Relaxed surfaces of LuScSr3O6 (R-3c)

Miller indices refer to the conventional cell with roughly a = 9.9 Å, c = 11.4 Å. A slab's termination, or an adsorbate's site, needn't be the most stable one. Unless it was free, the lattice is the bulk crystal's, which may come from another functional.

A (11-20) slab (6 Lu, 36 O, 6 Sc and 18 Sr atoms), relaxed in r2SCAN:
66
Lattice="6.8641 0 0 -0.5021 9.5149 0 0 0 28.8622" pbc="T T F"
Sr 0.887 0.642 7.934
Sr 2.294 4.116 7.934
O 0.252 6.053 7.937
O 2.427 8.219 7.937
Sr 4.771 7.136 8.332
O 3.017 1.89 8.577
O 0.164 2.868 8.577
O 5.543 0.184 8.841
O 4.502 4.574 8.841
Lu 5.023 2.379 9.423
Sc 6.523 4.782 9.397
Sc 3.02 9.49 9.397
Lu 1.339 7.136 9.474
O 1.69 5.007 10.14
O 0.989 9.265 10.14
O 6.202 6.601 10.472
O 3.341 7.671 10.472
Sr 1.59 2.379 10.888
O 4.098 1.181 11.073
O 5.947 3.577 11.073
Sr 3.906 5.394 11.313
Sr 5.637 8.878 11.313
Sr 0.46 5.418 12.608
Sr 2.218 8.854 12.608
O 0.6 1.202 12.805
O 2.581 3.555 12.805
Sr 5.023 2.379 13.045
O 2.812 6.595 13.468
O -0.133 7.677 13.468
O 5.159 5.029 13.753
O 4.384 9.243 13.753
Sc 0 0 14.431
Lu 1.59 2.379 14.445
Sc 3.181 4.757 14.431
Lu 4.771 7.136 14.418
O 1.978 0.272 15.11
O 1.203 4.486 15.11
O 6.495 1.838 15.395
O 3.55 2.92 15.395
Sr 1.339 7.136 15.817
O 3.781 5.959 16.057
O 5.762 8.313 16.057
Sr 4.144 0.661 16.255
Sr 5.902 4.097 16.255
Sr 0.725 0.637 17.549
Sr 2.456 4.121 17.549
O 0.415 5.938 17.789
O 2.264 8.334 17.789
Sr 4.771 7.136 17.974
O 3.021 1.843 18.391
O 0.16 2.914 18.391
O 5.373 0.25 18.722
O 4.672 4.508 18.722
Lu 5.023 2.379 19.388
Lu 1.339 7.136 19.439
Sc 3.342 0.025 19.465
Sc -0.161 4.732 19.465
O 1.86 4.941 20.021
O 0.819 9.331 20.021
O 6.198 6.647 20.285
O 3.345 7.625 20.285
Sr 1.59 2.379 20.531
O 3.935 1.296 20.926
O 6.11 3.461 20.926
Sr 4.068 5.399 20.928
Sr 5.475 8.873 20.928

A (12-32) slab (8 Lu, 48 O, 8 Sc and 24 Sr atoms), relaxed in r2SCAN:
88
Lattice="9.5281 0 0 -0.3617 12.0276 0 0 0 26.7922" pbc="T T F"
Lu 6.555 7.058 7.923
O 7.437 9.025 7.945
O 8.481 6.236 8.028
Sr 9.186 10.8 8.219
O 4.76 6.033 8.272
Sr 1.602 5.695 8.54
O 1.051 8.82 8.477
O 0.588 3.559 8.889
Sr 4.96 3.745 8.907
O 7.115 2.836 9.046
Sc 8.883 7.92 9.113
Sc 8.79 1.874 9.173
O 1.303 0.713 9.354
O 7.961 0.038 9.567
Sr 3.161 11.811 9.777
O 6.916 7.302 10.014
Sr 6.363 9.923 9.999
O 3.802 9.304 10.068
Sr 8.16 4.834 10.188
Lu 1.739 2.677 10.417
O 2.884 4.696 10.42
O 3.926 2.05 10.519
O 0.575 6.886 10.504
Lu 1.632 8.865 10.552
O 8.965 9.51 10.564
Sr 4.619 6.761 10.736
O 9.168 2.252 11.139
O 5.847 4.415 11.157
Sr 6.505 1.624 11.32
Sr -0.297 11.709 11.632
O 2.032 10.784 11.716
O 5.009 11.521 11.699
Sc 3.984 3.725 11.931
Sc 3.888 9.751 12.096
Sr 8.019 7.904 12.373
O 2.705 8.067 12.399
O 5.757 8.882 12.407
Sr 1.57 5.853 12.544
O 2.178 3.032 12.632
O 8.467 5.113 12.685
O 4.168 5.404 13.161
Sr 3.424 0.723 13.259
Lu 6.317 4.7 13.287
O 7.67 0.679 13.404
O 5.175 2.765 13.388
Sr 9.421 2.721 13.534
Lu 6.167 10.772 13.505
O 8.316 10.067 13.631
O 4.017 10.359 14.107
O 1.139 0.412 14.16
Sr 1.385 9.619 14.248
O 6.727 6.59 14.385
O 0.25 7.405 14.393
Sr 4.465 7.568 14.419
Sc 8.595 5.72 14.697
Sc 8.499 11.746 14.861
O 7.475 3.951 15.093
O 0.924 4.687 15.076
Sr 3.252 3.763 15.16
Sr 6.34 1.82 15.472
O 6.636 11.057 15.635
O 3.678 1.192 15.653
Sr 7.864 8.71 16.056
O 3.518 5.962 16.228
Lu 1.323 6.606 16.241
O 8.92 1.394 16.273
O 2.381 8.585 16.288
Lu 1.578 0.767 16.375
O 0.071 10.775 16.373
Sr 4.324 10.638 16.604
O 8.681 6.167 16.724
Sr 6.12 5.548 16.793
O 5.567 8.17 16.778
Sr 9.323 3.661 17.015
O 4.885 3.406 17.225
O 2.014 2.731 17.438
Sc 4.056 1.57 17.619
O 5.731 0.607 17.747
Sc 3.6 7.552 17.679
Sr 7.523 11.726 17.886
O 2.367 11.913 17.903
O 1.905 6.652 18.315
Sr 1.353 9.776 18.252
O 7.724 9.439 18.52
Sr 3.298 4.671 18.573
O 5.047 6.447 18.848
O 4.002 9.236 18.765
Lu 5.929 8.414 18.869

A (21-31) slab (8 Lu, 48 O, 8 Sc and 24 Sr atoms), relaxed in r2SCAN with the first 40 atoms held:
88
Lattice="6.8641 0 0 -0.7532 15.1036 0 0 0 29.3773" pbc="T T F"
Lu 1.088 8.005 11.967
O 4.66 10.729 12.201
O 5.764 4.094 12.338
O 2.312 12.307 12.44
Sr 1.693 14.714 12.396
O 5.995 7.183 12.699
Sc 2.679 10.253 12.745
O -0.638 13.323 12.792
Sr 3.665 5.792 13.094
O 3.046 8.199 13.05
O 0.347 1.309 13.152
O 0.698 9.777 13.289
Lu 4.269 12.501 13.523
O 3.879 14.712 13.58
Sr 4.771 2.339 13.792
O 2.332 3.544 13.926
Sr 5.376 9.048 14.222
Sc 5.86 14.749 14.302
Sr 0.233 5.346 14.382
O 3.277 10.85 14.677
Sr 0.837 12.055 14.811
O 0.977 14.786 15.024
Lu 1.339 1.893 15.08
O 4.911 4.617 15.314
Sr 1.944 8.602 15.509
O 5.262 13.085 15.451
O 2.563 6.195 15.553
O 6.246 1.071 15.812
Sc 2.93 4.141 15.858
O 6.478 7.211 15.905
O 3.297 2.087 16.164
Sr 3.163 14.783 16.207
O -0.155 10.3 16.265
O 0.949 3.665 16.403
Lu 4.52 6.389 16.637
O 4.13 8.599 16.693
Sr 4.269 11.33 16.905
O 1.83 12.535 17.039
Sr 5.627 2.935 17.335
Sc 6.111 8.636 17.415
O 2.048 0.646 7.764
Sr 0.455 2.377 8.333
Lu 0.591 14.233 9.017
O 5.183 1.717 9.156
Sc 3.243 1.239 9.349
O 2.728 3.283 9.376
Sr 2.036 5.61 9.491
O -0.127 4.28 9.722
O 5.862 12.956 9.718
O 2.483 14.104 9.906
O 0.026 7.504 10.153
Sr 3.579 11.994 10.15
O 1.09 0.774 10.266
Lu 4.719 3.489 10.398
O 4.246 5.791 10.542
O 2.295 9.733 10.777
Sr 4.54 8.319 10.895
Sc 6.298 5.767 11.114
Sr 5.799 0.1 11.183
Sr 0.058 11.497 11.413
O 3.776 1.767 11.474
Sr 1.336 3.004 11.734
O 1.457 5.802 11.862
Sr -0.227 14.366 17.526
O 3.439 4.81 17.819
Sr 0.967 5.874 17.922
O 1.276 8.589 18.052
Lu 0.833 10.913 18.253
O 4.436 13.583 18.381
O 2.841 0.056 18.599
Sr 2.31 2.448 18.643
O 5.348 6.95 18.557
O -0.05 1.228 18.769
O 5.659 10.131 18.831
Sc 2.398 13.176 19.046
Sr 3.489 8.802 19.089
O 2.837 11.044 19.16
O -0.008 4.247 19.376
O 0.383 12.704 19.486
O 4.59 2.522 19.684
Lu 4.887 0.33 19.772
Sr 4.695 4.921 19.875
Sr 5.016 12.128 20.248
Sc 6.73 2.393 20.461
O 3.111 13.757 20.821
O 1.713 2.203 20.946
Sr 0.886 15.006 21.178
O 6.215 0.614 21.364

A (10-10) slab (8 Lu, 48 O, 8 Sc and 24 Sr atoms), relaxed in r2SCAN:
88
Lattice="9.8832 0 0 0 11.4459 0 0 0 26.951" pbc="T T F"
O 4.205 1.228 7.929
O 5.678 6.951 7.929
O 3.647 4.147 8.22
O 6.236 9.87 8.22
Sr 2.153 0.864 9.016
Sc 4.776 5.593 8.985
Sr 7.73 6.587 9.016
Sc 5.107 11.316 8.985
Lu 4.892 2.75 9.232
O 6.508 4.335 9.21
Lu 4.991 8.473 9.232
O 3.375 10.058 9.21
Sr 8.333 2.905 9.364
Sr 1.551 8.628 9.364
O 6.678 1.218 9.524
O 3.205 6.941 9.524
Sr 1.933 4.731 9.663
Sr 7.95 10.454 9.663
O 9.322 5.18 10.334
O 0.561 10.903 10.334
O 0.854 2.523 10.457
O 9.029 8.246 10.457
O 3.972 1.293 10.686
O 5.911 7.016 10.686
O 4.241 4.388 10.887
O 5.642 10.111 10.887
O 8.236 2.543 11.829
Sr 6.563 4.775 11.835
O 1.648 8.266 11.829
Sr 3.32 10.498 11.835
Lu 0.002 0.99 11.901
Lu 9.881 6.713 11.901
Sr 6.26 0.918 12.041
Sc 9.866 3.864 11.981
Sr 3.623 6.641 12.041
Sc 0.017 9.587 11.981
O 1.599 5.183 12.175
O 8.284 10.906 12.175
Sr 3.183 2.849 12.4
Sr 6.7 8.572 12.4
O 8.892 5.194 13.193
O 0.991 10.917 13.193
O 0.706 2.516 13.367
O 9.178 8.239 13.367
O 5.647 3.207 13.583
O 4.236 8.93 13.583
O 3.95 0.529 13.758
O 5.933 6.252 13.758
Sr 8.125 2.874 14.551
Sr 1.759 8.597 14.551
O 6.541 0.54 14.776
O 3.342 6.263 14.776
Sr 1.319 4.805 14.91
Sr 8.565 10.528 14.91
Sc 4.924 1.858 14.97
Sc 4.959 7.581 14.97
Sr 1.622 0.948 15.116
O 3.294 3.18 15.122
Lu 4.943 4.733 15.05
Sr 8.262 6.671 15.116
O 6.589 8.903 15.122
Lu 4.94 10.456 15.05
O 9.183 1.335 16.064
O 0.7 7.058 16.064
O 8.914 4.43 16.265
O 0.97 10.153 16.265
O 5.795 3.2 16.494
O 4.088 8.923 16.494
O 4.38 0.543 16.617
O 5.503 6.266 16.617
Sr 6.875 0.992 17.288
Sr 3.009 6.715 17.288
O 1.737 4.505 17.427
O 8.146 10.228 17.427
Sr 3.391 2.818 17.587
Sr 6.492 8.541 17.587
O 1.566 1.388 17.741
Lu 9.833 2.973 17.719
O 8.317 7.111 17.741
Lu 0.05 8.696 17.719
Sr 7.095 4.859 17.935
Sr 2.789 10.582 17.935
Sc 9.718 0.13 17.966
Sc 0.165 5.853 17.966
O 8.589 1.576 18.731
O 1.294 7.299 18.731
O 9.147 4.495 19.022
O 0.736 10.218 19.022
